Orthorhombic CuFeCoSnGe from first principles

This crystal was built from CuFeCoGe2 (Pmma; itself a constructed crystal) by replacing 50% of the Ge by Sn in an ordered pattern.

How was it computed?
Our DFT code relaxed the cell in PBEsol, with our DFT code's soft PAW datasets, plane waves to 420 eV, Gaussian smearing of 0.1 eV. A copy was also relaxed with the hybrid HSE06 (our DFT code), the machine-learned potential PET-OMat-S and r2SCAN (our DFT code).

Computing times, on virtual CPUs of a shared AMD EPYC server
Method | k-points | One run
PBEsol (our DFT code) | 6×8×5 | 2 min on 1 CPU
r2SCAN (our DFT code) | 6×8×5 | 2.4 min on 1 CPU
HSE06 (our DFT code) | 6×8×5 | 78 s on 16 CPUs
PET-OMat-S | n/a | under 1 s on 1 CPU
PBEsol+DMFT (w2dynamics) | 10×8×6 | not given
One run is the wall time to compute the 10-atom cell from scratch, at fixed geometry with those k-points, plus any analysis of its bands, orbitals and charges, which differs between methods. DMFT's k-points and times are for primitive cells, which can have fewer atoms, and one run covers its bands and all the iterations of its loop.

HSE06 tends to make a metal's bands too wide and its moments too large, so a GGA is often nearer to measurement. The density of states is a broadened average over interpolated bands, and can be 20% or more from the value at the Fermi level itself. The spins were started parallel, and another order may lie lower.

Where are the atoms?
Orthorhombic, Pmma (No. 51), with a = 5.158 Å, b = 3.731 Å, c = 7.155 Å
Fe 2e (1/4, 0, 0.671)
Co 2a (0, 0, 0)
Cu 2d (0, 1/2, 1/2)
Sn 2e (1/4, 0, 0.301)
Ge 2f (3/4, 1/2, 0.114)

What is known of its stability?
At 0 K, PBEsol finds no imaginary vibration at the zone centre.

What does the calculation predict?
Property | PBEsol | HSE06 | PET-OMat-S | r2SCAN
Formation energy (eV/atom) | −0.110 | n/a | −0.044 | n/a
Spin moment per atom (μB) | 0.25 | 0.76 | n/a | 0.39
Volume per atom (Å³) | 13.77 | n/a | 14.37 | n/a
Bulk modulus (GPa) | 156 | n/a | 117 | n/a
Density of states within 0.4 eV of E_F (states/eV per atom) | 0.72 | 0.23 | n/a | 0.59
Shear modulus (GPa) | 81 | n/a | 71 | n/a

It has no band gap in PBEsol, and the states at the Fermi level are mainly Fe d and Co d. It has none in HSE06 either. VdW-DF2 in the program VASP disagrees on the volume per atom, giving 15.82 Å³. Dynamical mean-field theory (PBEsol+DMFT in w2dynamics; U = 7.3 eV and J = 0.88 eV on Co d; U = 6.6 eV and J = 0.82 eV on Fe d) describes the paramagnet at 600 K. Such results depend on U and J. The paramagnet is a Fermi liquid. It has a mass enhancement of 1.9 and unscreened d moments of up to 0.8 μB.